Relaxed structures: Cs2BaCd2O4

Films of Cs2BaCd2O4 with (010) faces were cut to different thicknesses. Each has the bulk's composition, and bare surfaces. Indices refer to the conventional cell of the ordered crystal (C2/m). The in-plane lattice was held at the bulk's, and all atoms relaxed.

Cs2BaCd2O4 (C2/m), relaxed in PBEsol (our DFT code):
{"group": "C2/m", "cell": {"a": 13.537, "b": 3.954, "c": 9.787, "beta": 131.0}, "sites": [["Ba", "2a", 0, 0, 0], ["Cd", "4i", 0.1331, 0.5, 0.3684], ["Cs", "4i", 0.1669, 0, 0.769], ["O", "4i", 0.0598, 0.5, 0.8778], ["O", "4i", 0.2199, 0, 0.3447]]}

Cs2BaCd2O4 (C2/m), relaxed in r2SCAN (our DFT code):
{"group": "C2/m", "cell": {"a": 13.68, "b": 3.98, "c": 9.909, "beta": 130.99}, "sites": [["Ba", "2a", 0, 0, 0], ["Cd", "4i", 0.1346, 0.5, 0.3688], ["Cs", "4i", 0.1663, 0, 0.7689], ["O", "4i", 0.0574, 0.5, 0.8752], ["O", "4i", 0.2197, 0, 0.3462]]}

Cs2BaCd2O4 (C2/m), relaxed in LDA (SIESTA):
{"group": "C2/m", "cell": {"a": 13.249, "b": 3.883, "c": 9.669, "beta": 130.47}, "sites": [["Ba", "2a", 0, 0, 0], ["Cd", "4i", 0.1321, 0.5, 0.3673], ["Cs", "4i", 0.1651, 0, 0.766], ["O", "4i", 0.0637, 0.5, 0.8786], ["O", "4i", 0.2203, 0, 0.3441]]}

The (010) surface of Cs2BaCd2O4 (C2/m), 4.0 Å film, relaxed in HSE06 (our DFT code):
18
Lattice="10.3974 0.0062 0 -0.8699 9.8877 0 0 0 14.9768" pbc="T T F"
Cs 2.762 1.13 6.044
Cs 6.765 8.764 6.044
Ba 4.764 4.947 6.513
O 7.235 3.965 7.028
O 2.293 5.929 7.028
Cd 8.98 2.894 7.093
Cd 0.548 7 7.093
O 0.448 2.11 7.285
O 9.08 7.783 7.285
O 4.316 2.837 7.692
O 5.212 7.057 7.692
O 7.927 0.988 7.949
Cd 6.182 2.06 7.884
Cd 3.346 7.834 7.884
O 1.601 8.905 7.949
Ba 0 0 8.464
Cs 2.002 3.817 8.933
Cs 7.526 6.077 8.933

The (010) surface of Cs2BaCd2O4 (C2/m), 4.0 Å film, relaxed in PBEsol (our DFT code):
18
Lattice="10.2566 0 0 -0.8639 9.7489 0 0 0 14.9768" pbc="T T F"
Cs 2.735 1.09 6.051
Cs 6.658 8.659 6.051
Ba 4.696 4.874 6.486
O 7.122 3.917 6.996
O 2.271 5.832 6.996
Cd 8.87 2.867 7.09
Cd 0.523 6.882 7.09
O 0.467 2.077 7.27
O 8.925 7.671 7.27
O 4.229 2.797 7.707
O 5.164 6.952 7.707
Cd 6.083 2.008 7.887
Cd 3.309 7.741 7.887
O 7.831 0.958 7.981
O 1.561 8.791 7.981
Ba 0 0 8.491
Cs 1.961 3.784 8.926
Cs 7.431 5.965 8.926

The (010) surface of Cs2BaCd2O4 (C2/m), 4.0 Å film, relaxed in r2SCAN (our DFT code):
18
Lattice="10.3644 -0.009 0 -0.8816 9.8694 0 0 0 14.9768" pbc="T T F"
Cs 2.769 1.096 6.043
Cs 6.714 8.764 6.043
Ba 4.741 4.93 6.483
O 7.198 3.936 6.986
O 2.285 5.924 6.986
Cd 8.954 2.884 7.08
Cd 0.529 6.977 7.08
O 0.451 2.097 7.262
O 9.032 7.763 7.262
O 4.291 2.833 7.714
O 5.192 7.027 7.714
Cd 6.152 2.038 7.897
Cd 3.331 7.823 7.897
O 7.908 0.985 7.99
O 1.575 8.876 7.99
Ba 0 0 8.494
Cs 1.973 3.834 8.933
Cs 7.51 6.026 8.933

The (010) surface of Cs2BaCd2O4 (C2/m), 4.0 Å film, relaxed in LDA (SIESTA):
18
Lattice="10.1388 -0.0888 0 -0.9384 9.6185 0 0 0 14.9768" pbc="T T F"
Cs 2.688 1.021 6.082
Cs 6.512 8.509 6.082
Ba 4.6 4.765 6.437
O 7.011 3.804 7.013
O 2.189 5.726 7.013
Cd 8.759 2.744 7.101
Cd 0.441 6.786 7.101
O 0.478 2.051 7.289
O 8.722 7.479 7.289
O 4.122 2.714 7.688
O 5.078 6.816 7.688
Cd 5.98 1.932 7.876
Cd 3.221 7.598 7.876
O 7.728 0.872 7.963
O 1.473 8.658 7.963
Ba 0 0 8.54
Cs 1.912 3.744 8.895
Cs 7.288 5.786 8.895

The (010) surface of Cs2BaCd2O4 (C2/m), 5.9 Å film, relaxed in HSE06 (our DFT code):
27
Lattice="10.3974 0.0062 0 -0.8699 9.8877 0 0 0 16.9537" pbc="T T F"
Cs 2.797 1.101 6.289
Cs 6.731 8.793 6.289
O 6.923 3.525 6.626
Ba 4.764 4.947 6.621
O 2.605 6.369 6.626
O 0.211 1.959 6.678
Cd 8.706 2.558 6.654
Cd 0.822 7.336 6.654
O 9.317 7.935 6.678
Ba 0 0 8.477
O 7.768 0.937 8.477
Cd 6.174 2.386 8.477
O 4.195 3.295 8.477
Cs 1.319 4.054 8.477
Cs 8.209 5.84 8.477
O 5.332 6.599 8.477
Cd 3.354 7.508 8.477
O 1.759 8.957 8.477
O 0.211 1.959 10.275
Cd 8.706 2.558 10.3
O 6.923 3.525 10.327
Ba 4.764 4.947 10.333
O 2.605 6.369 10.327
Cd 0.822 7.336 10.3
O 9.317 7.935 10.275
Cs 2.797 1.101 10.665
Cs 6.731 8.793 10.665

The (010) surface of Cs2BaCd2O4 (C2/m), 5.9 Å film, relaxed in PBEsol (our DFT code):
27
Lattice="10.2566 0 0 -0.8639 9.7489 0 0 0 16.9537" pbc="T T F"
Cs 2.812 1.098 6.34
Cs 6.58 8.651 6.34
O 6.82 3.471 6.63
Ba 4.696 4.874 6.618
O 2.573 6.278 6.63
O 0.254 1.949 6.7
Cd 8.609 2.525 6.683
Cd 0.784 7.224 6.683
O 9.139 7.8 6.7
Ba 0 0 8.477
O 7.667 0.891 8.477
Cd 6.076 2.336 8.477
O 4.103 3.241 8.477
Cs 1.294 4.031 8.477
Cs 8.099 5.718 8.477
O 5.29 6.508 8.477
Cd 3.316 7.413 8.477
O 1.726 8.858 8.477
O 0.254 1.949 10.253
Cd 8.609 2.525 10.271
O 6.82 3.471 10.323
Ba 4.696 4.874 10.336
O 2.573 6.278 10.323
Cd 0.784 7.224 10.271
O 9.139 7.8 10.253
Cs 2.812 1.098 10.614
Cs 6.58 8.651 10.614

The (010) surface of Cs2BaCd2O4 (C2/m), 5.9 Å film, relaxed in r2SCAN (our DFT code):
27
Lattice="10.3644 -0.009 0 -0.8816 9.8694 0 0 0 16.9537" pbc="T T F"
Cs 2.836 1.113 6.315
Cs 6.647 8.748 6.315
O 6.881 3.494 6.63
Ba 4.741 4.93 6.606
O 2.602 6.367 6.63
O 0.224 1.968 6.687
Cd 8.676 2.536 6.68
Cd 0.807 7.324 6.68
O 9.259 7.893 6.687
Ba 0 0 8.477
O 7.743 0.928 8.477
Cd 6.125 2.35 8.477
O 4.15 3.266 8.477
Cs 1.297 4.077 8.477
Cs 8.186 5.784 8.477
O 5.332 6.595 8.477
Cd 3.358 7.51 8.477
O 1.74 8.933 8.477
O 0.224 1.968 10.267
Cd 8.676 2.536 10.274
O 6.881 3.494 10.324
Ba 4.741 4.93 10.348
O 2.602 6.367 10.324
Cd 0.807 7.324 10.274
O 9.259 7.893 10.267
Cs 2.836 1.113 10.638
Cs 6.647 8.748 10.638

The (010) surface of Cs2BaCd2O4 (C2/m), 5.9 Å film, relaxed in LDA (SIESTA):
27
Lattice="10.1388 -0.0888 0 -0.9384 9.6185 0 0 0 16.9537" pbc="T T F"
Cs 2.803 1.124 6.436
Cs 6.397 8.406 6.436
Ba 4.6 4.765 6.628
Cd 8.476 2.378 6.74
O 6.685 3.33 6.666
O 2.516 6.199 6.666
Cd 0.724 7.152 6.74
O 0.26 1.957 6.752
O 8.94 7.572 6.752
Ba 0 0 8.477
O 7.569 0.799 8.477
Cd 5.942 2.226 8.477
O 3.954 3.117 8.477
Cs 1.21 4.021 8.477
Cs 7.99 5.509 8.477
O 5.246 6.412 8.477
Cd 3.259 7.304 8.477
O 1.631 8.73 8.477
O 0.26 1.957 10.202
Cd 8.476 2.378 10.214
Cd 0.724 7.152 10.214
O 8.94 7.572 10.202
O 6.685 3.33 10.288
Ba 4.6 4.765 10.325
O 2.516 6.199 10.288
Cs 2.803 1.124 10.518
Cs 6.397 8.406 10.518

The (010) surface of Cs2BaCd2O4 (C2/m), 7.9 Å film, relaxed in HSE06 (our DFT code):
36
Lattice="10.3974 0.0062 0 -0.8699 9.8877 0 0 0 18.9305" pbc="T T F"
Cs 2.863 1.098 6.271
Cs 6.664 8.796 6.271
Ba 4.764 4.947 6.559
O 0.332 1.927 6.726
Cd 8.861 2.665 6.675
O 7.136 3.742 6.651
O 2.392 6.152 6.651
Cd 0.666 7.228 6.675
O 9.196 7.967 6.726
O 4.309 3.19 8.25
O 5.218 6.704 8.25
Ba 0 0 8.448
O 7.985 1.219 8.501
Cd 6.355 2.625 8.477
Cd 3.173 7.269 8.477
O 1.542 8.675 8.501
Cs 1.404 3.975 8.554
Cs 8.123 5.919 8.554
Cs 3.36 0.972 10.377
O 7.176 3.734 10.429
O 2.352 6.16 10.429
Cs 6.168 8.922 10.377
Cd 8.807 2.328 10.454
Ba 4.764 4.947 10.482
Cd 0.721 7.566 10.454
O 0.455 1.757 10.68
O 9.073 8.137 10.68
O 4.432 3.02 12.204
O 5.095 6.873 12.204
O 8.026 1.211 12.28
Cd 6.3 2.288 12.255
Cd 3.228 7.606 12.255
O 1.502 8.682 12.28
Ba 0 0 12.372
Cs 1.9 3.849 12.66
Cs 7.627 6.045 12.66

The (010) surface of Cs2BaCd2O4 (C2/m), 7.9 Å film, relaxed in PBEsol (our DFT code):
36
Lattice="10.2566 0 0 -0.8639 9.7489 0 0 0 18.9305" pbc="T T F"
Cs 2.868 1.037 6.355
Cs 6.525 8.712 6.355
Ba 4.696 4.874 6.553
O 0.354 1.9 6.745
Cd 8.751 2.634 6.699
O 7.013 3.68 6.659
O 2.38 6.069 6.659
Cd 0.642 7.115 6.699
O 9.039 7.849 6.745
O 4.206 3.143 8.265
O 5.187 6.606 8.265
Ba 0 0 8.469
O 7.872 1.176 8.514
Cd 6.239 2.563 8.489
Cs 1.374 3.933 8.549
Cs 8.019 5.816 8.549
Cd 3.153 7.186 8.489
O 1.521 8.573 8.514
Cs 3.323 0.942 10.382
Cd 8.714 2.311 10.442
O 7.081 3.699 10.417
O 2.311 6.05 10.417
Cd 0.679 7.437 10.442
Cs 6.07 8.807 10.382
Ba 4.696 4.874 10.461
O 0.49 1.732 10.666
O 8.902 8.017 10.666
Cd 6.202 2.241 12.231
O 4.343 2.974 12.185
O 5.05 6.775 12.185
Cd 3.191 7.508 12.231
O 7.94 1.195 12.272
O 1.453 8.554 12.272
Ba 0 0 12.378
Cs 1.828 3.837 12.576
Cs 7.564 5.912 12.576

The (010) surface of Cs2BaCd2O4 (C2/m), 7.9 Å film, relaxed in r2SCAN (our DFT code):
36
Lattice="10.3644 -0.009 0 -0.8816 9.8694 0 0 0 18.9305" pbc="T T F"
Cs 2.896 1.046 6.324
Cs 6.586 8.814 6.324
Ba 4.741 4.93 6.535
O 7.085 3.705 6.65
O 2.398 6.155 6.65
O 0.332 1.922 6.727
Cd 8.828 2.65 6.686
Cd 0.655 7.21 6.686
O 9.151 7.939 6.727
O 4.267 3.173 8.258
O 5.215 6.687 8.258
Ba 0 0 8.46
O 7.955 1.204 8.507
Cd 6.309 2.589 8.487
Cs 1.382 3.974 8.543
Cs 8.101 5.886 8.543
Cd 3.174 7.271 8.487
O 1.527 8.656 8.507
Cs 3.359 0.956 10.388
Cd 8.797 2.332 10.443
O 7.15 3.717 10.423
O 2.332 6.143 10.423
Cd 0.686 7.529 10.443
Cs 6.123 8.904 10.388
Ba 4.741 4.93 10.471
O 0.474 1.757 10.672
O 9.009 8.103 10.672
Cd 6.278 2.271 12.245
O 4.409 3.009 12.204
O 5.074 6.852 12.204
Cd 3.205 7.59 12.245
O 8.021 1.216 12.281
O 1.462 8.645 12.281
Ba 0 0 12.396
Cs 1.845 3.884 12.607
Cs 7.638 5.976 12.607

The (010) surface of Cs2BaCd2O4 (C2/m), 7.9 Å film, relaxed in LDA (SIESTA):
36
Lattice="10.1388 -0.0888 0 -0.9384 9.6185 0 0 0 18.9305" pbc="T T F"
Cs 2.863 0.99 6.488
Cs 6.337 8.54 6.488
Ba 4.6 4.765 6.558
O 6.906 3.588 6.732
O 2.295 5.941 6.732
O 0.357 1.884 6.803
Cd 8.63 2.513 6.764
Cd 0.571 7.017 6.764
O 8.844 7.646 6.803
O 4.085 3.03 8.272
O 5.116 6.499 8.272
Ba 0 0 8.5
O 7.764 1.086 8.521
Cd 6.125 2.475 8.518
Cd 3.076 7.054 8.518
O 1.437 8.443 8.521
Cs 1.3 3.88 8.551
Cs 7.901 5.65 8.551
Cs 3.301 0.885 10.379
Cd 8.614 2.201 10.413
O 6.975 3.59 10.409
Ba 4.6 4.765 10.431
O 2.225 5.94 10.409
Cd 0.586 7.329 10.413
Cs 5.9 8.645 10.379
O 0.516 1.734 10.659
O 8.685 7.795 10.659
O 4.243 2.881 12.127
O 4.957 6.649 12.127
O 7.833 1.088 12.198
Cd 6.109 2.163 12.167
Cd 3.091 7.367 12.167
O 1.367 8.442 12.198
Ba 0 0 12.373
Cs 1.737 3.775 12.443
Cs 7.463 5.755 12.443
